Relaxed crystal structures

Sb3NF6 (Pbcm), relaxed in r2SCAN+rVV10:
{"group": "Pbcm", "cell": {"a": 6.019, "b": 5.459, "c": 18.646}, "sites": [["Sb", "8e", 0.1838, -0.0214, 0.0669], ["Sb", "4d", 0.2863, 0.5411, 0.25], ["N", "4c", 0.0224, 0.25, 0], ["F", "4c", 0.5717, 0.25, 0], ["F", "8e", 0.1161, 0.527, 0.1217], ["F", "8e", 0.4911, 0.6986, 0.1804], ["F", "4d", 0.1427, 0.8671, 0.25]]}

Sb8O9 (R3m), relaxed in r2SCAN+rVV10:
{"group": "R3m", "cell": {"a": 7.807, "c": 19.412}, "sites": [["Sb", "3a", 0, 0, 0.8867], ["Sb", "9b", 0.8747, 0.1253, 0.0484], ["O", "9b", 0.8765, 0.1235, 0.9428], ["Sb", "3a", 0, 0, 0.373], ["Sb", "9b", 0.156, 0.844, 0.2223], ["O", "9b", 0.124, 0.876, 0.3206], ["O", "9b", 0.8786, 0.1214, 0.1934]]}

Sb8O11 (P3m1), relaxed in r2SCAN+rVV10:
{"group": "P3m1", "cell": {"a": 7.845, "c": 19.356}, "sites": [["Sb", "1a", 0, 0, 0.878], ["Sb", "3d", 0.875, 0.125, 0.0381], ["O", "3d", 0.8772, 0.1228, 0.9336], ["Sb", "1a", 0, 0, 0.3674], ["Sb", "3d", 0.1551, 0.8449, 0.2142], ["O", "3d", 0.1256, 0.8744, 0.3142], ["O", "3d", 0.8779, 0.1221, 0.1885], ["Sb", "1c", "2/3", "1/3", 0.2164], ["Sb", "3d", 0.5119, 0.4881, 0.3717], ["O", "3d", 0.5411, 0.4589, 0.2702], ["O", "3d", 0.7922, 0.2078, 0.394], ["Sb", "1c", "2/3", "1/3", 0.6971], ["Sb", "3d", 0.8215, 0.1785, 0.5435], ["O", "3d", 0.7914, 0.2086, 0.6434], ["O", "3d", 0.5419, 0.4581, 0.5183], ["Sb", "1b", "1/3", "2/3", 0.5494], ["Sb", "3d", 0.1786, 0.8214, 0.7032], ["O", "3d", 0.2078, 0.7922, 0.602], ["O", "3d", 0.4592, 0.5408, 0.7255], ["Sb", "1b", "1/3", "2/3", 0.0264], ["Sb", "3d", 0.4882, 0.5118, 0.8751], ["O", "3d", 0.4569, 0.5431, 0.9744], ["O", "3d", 0.2087, 0.7913, 0.849]]}

Sb32O45 (R3m), relaxed in r2SCAN+rVV10:
{"group": "R3m", "cell": {"a": 15.659, "c": 19.323}, "sites": [["Sb", "3a", 0, 0, 0.88], ["Sb", "9b", 0.0624, 0.9376, 0.0412], ["O", "9b", 0.0615, 0.9385, 0.9359], ["Sb", "9b", 0.1654, 0.8346, 0.2157], ["Sb", "9b", 0.245, 0.755, 0.3681], ["Sb", "18c", 0.2458, 0.9881, 0.371], ["O", "9b", 0.1052, 0.8948, 0.3951], ["O", "9b", 0.2284, 0.7716, 0.268], ["O", "18c", 0.2934, 0.8952, 0.3929], ["O", "18c", 0.0401, 0.7726, 0.2696], ["Sb", "3a", 0, 0, 0.3684], ["Sb", "9b", 0.922, 0.078, 0.2152], ["O", "9b", 0.9373, 0.0627, 0.3151], ["O", "9b", 0.0606, 0.9394, 0.1879], ["Sb", "9b", 0.1644, 0.8356, 0.6963], ["Sb", "9b", 0.0899, 0.9101, 0.5405], ["Sb", "18c", 0.3223, 0.9097, 0.5439], ["O", "9b", 0.1022, 0.8978, 0.6426], ["O", "9b", 0.2296, 0.7704, 0.5186], ["O", "18c", 0.2893, 0.897, 0.6433], ["O", "18c", 0.0415, 0.7694, 0.5182]]}

Sb8O11 (Cm), relaxed in r2SCAN+rVV10:
{"group": "Cm", "cell": {"a": 13.645, "b": 7.824, "c": 19.194, "beta": 90.3}, "sites": [["Sb", "2a", 0.839, 0, 0.038], ["Sb", "2a", 0.0153, 0, 0.9018], ["Sb", "4b", 0.0762, 0.1868, 0.0273], ["O", "2a", 0.8732, 0, 0.9369], ["O", "4b", 0.9339, 0.1858, 0.0595], ["Sb", "2a", 0.9946, 0, 0.3666], ["Sb", "2a", 0.1502, 0, 0.214], ["Sb", "4b", 0.919, 0.2321, 0.2108], ["O", "2a", 0.1215, 0, 0.315], ["O", "4b", 0.9326, 0.1881, 0.3127], ["O", "2a", 0.8701, 0, 0.187], ["O", "4b", 0.058, 0.1861, 0.1896], ["Sb", "2a", 0.6608, 0, 0.2166], ["Sb", "2a", 0.5081, 0, 0.3722], ["Sb", "4b", 0.7395, 0.2328, 0.372], ["O", "2a", 0.537, 0, 0.2709], ["O", "4b", 0.7238, 0.1881, 0.2707], ["O", "2a", 0.7874, 0, 0.3963], ["O", "4b", 0.6003, 0.1879, 0.3966], ["Sb", "2a", 0.6652, 0, 0.6997], ["Sb", "2a", 0.8182, 0, 0.5447], ["Sb", "4b", 0.5867, 0.2328, 0.5449], ["O", "2a", 0.7895, 0, 0.6463], ["O", "4b", 0.6022, 0.1885, 0.6465], ["O", "2a", 0.5387, 0, 0.5215], ["O", "4b", 0.7261, 0.1884, 0.5214], ["Sb", "2a", 0.3304, 0, 0.5511], ["Sb", "2a", 0.177, 0, 0.7062], ["Sb", "4b", 0.409, 0.2338, 0.706], ["O", "2a", 0.2063, 0, 0.605], ["O", "4b", 0.3933, 0.1877, 0.6048], ["O", "2a", 0.4571, 0, 0.7304], ["O", "4b", 0.2697, 0.1879, 0.7305], ["Sb", "2a", 0.3426, 0, 0.0305], ["Sb", "2a", 0.488, 0, 0.8721], ["Sb", "4b", 0.26, 0.2345, 0.8765], ["O", "2a", 0.4595, 0, 0.9726], ["O", "4b", 0.2696, 0.1809, 0.9775], ["O", "2a", 0.209, 0, 0.856], ["O", "4b", 0.3969, 0.1885, 0.8503]]}

Sb7O6F3 (R3m), relaxed in r2SCAN+rVV10:
{"group": "R3m", "cell": {"a": 7.751, "c": 18.939}, "sites": [["Sb", "9b", 0.8719, 0.1281, 0.047], ["F", "9b", 0.8623, 0.1377, 0.9378], ["Sb", "3a", 0, 0, 0.3659], ["Sb", "9b", 0.1571, 0.8429, 0.2113], ["O", "9b", 0.1242, 0.8758, 0.3118], ["O", "9b", 0.8799, 0.1201, 0.1797]]}

Sb8O9 (C2), no spin, relaxed in r2SCAN+rVV10:
{"group": "C2", "cell": {"a": 10.916, "b": 10.972, "c": 7.692, "beta": 133.91}, "sites": [["Sb", "4c", 0.0312, 0.0869, 0.841], ["Sb", "4c", 0.2262, 0.8828, 0.2008], ["O", "2a", 0, 0.7945, 0], ["O", "4c", 0.1804, 0.9738, 0.3839], ["Sb", "4c", 0.7286, 0.3693, 0.6923], ["Sb", "4c", 0.4981, 0.1317, 0.2614], ["O", "2b", 0.5, 0.4389, 0.5], ["O", "2b", 0.5, 0.0549, 0.5], ["O", "4c", 0.6989, 0.2336, 0.4997], ["O", "4c", 0.6797, 0.2514, 0.8482]]}

Sb4O4F (Cm), no spin, relaxed in r2SCAN+rVV10:
{"group": "Cm", "cell": {"a": 13.715, "b": 7.732, "c": 7.846, "beta": 124.24}, "sites": [["Sb", "2a", 0.9401, 0, 0.2087], ["Sb", "4b", 0.1008, 0.189, 0.133], ["O", "4b", 0.9849, 0.1839, 0.8202], ["Sb", "2a", 0.8724, 0, 0.639], ["F", "2a", 0.6473, 0, 0.4574], ["F", "2a", 0.8173, 0, 0.8321], ["Sb", "2a", 0.3512, 0, 0.1031], ["Sb", "2a", 0.3717, 0, 0.6684], ["Sb", "4b", 0.135, 0.2474, 0.6438], ["O", "2a", 0.4313, 0, 0.9604], ["O", "4b", 0.2411, 0.1881, 0.9379], ["O", "2a", 0.0628, 0, 0.5428], ["O", "4b", 0.2487, 0.1854, 0.5732]]}

Sb23O30F3 (Cm), relaxed in r2SCAN+rVV10:
{"group": "Cm", "cell": {"a": 13.555, "b": 7.823, "c": 19.097, "beta": 89.92}, "sites": [["Sb", "2a", 0.0258, 0, 0.897], ["Sb", "4b", 0.0875, 0.1892, 0.0247], ["F", "2a", 0.8784, 0, 0.9249], ["F", "4b", 0.9451, 0.2049, 0.0583], ["Sb", "2a", 0.9986, 0, 0.3639], ["Sb", "2a", 0.1565, 0, 0.2104], ["Sb", "4b", 0.9235, 0.2306, 0.207], ["O", "2a", 0.1266, 0, 0.3118], ["O", "4b", 0.9384, 0.1901, 0.3098], ["O", "2a", 0.874, 0, 0.1862], ["O", "4b", 0.0637, 0.1847, 0.1843], ["Sb", "2a", 0.6694, 0, 0.212], ["Sb", "2a", 0.5122, 0, 0.3678], ["Sb", "4b", 0.7447, 0.2332, 0.3691], ["O", "2a", 0.544, 0, 0.2667], ["O", "4b", 0.7295, 0.1896, 0.2673], ["O", "2a", 0.7931, 0, 0.3933], ["O", "4b", 0.6048, 0.187, 0.3944], ["Sb", "2a", 0.667, 0, 0.6986], ["Sb", "2a", 0.8226, 0, 0.543], ["Sb", "4b", 0.5897, 0.2327, 0.5427], ["O", "2a", 0.793, 0, 0.6453], ["O", "4b", 0.6046, 0.1889, 0.6451], ["O", "2a", 0.5411, 0, 0.5202], ["O", "4b", 0.7303, 0.1883, 0.5196], ["Sb", "2a", 0.3343, 0, 0.549], ["Sb", "2a", 0.178, 0, 0.7047], ["Sb", "4b", 0.4112, 0.2341, 0.7051], ["O", "2a", 0.2088, 0, 0.6033], ["O", "4b", 0.3962, 0.1878, 0.6035], ["O", "2a", 0.4592, 0, 0.7301], ["O", "4b", 0.271, 0.1872, 0.7304], ["Sb", "2a", 0.3441, 0, 0.0309], ["Sb", "2a", 0.4905, 0, 0.8711], ["Sb", "4b", 0.2613, 0.236, 0.8778], ["O", "2a", 0.4616, 0, 0.9721], ["O", "4b", 0.2674, 0.1775, 0.9785], ["O", "2a", 0.2069, 0, 0.8577], ["O", "4b", 0.3984, 0.1882, 0.8507]]}
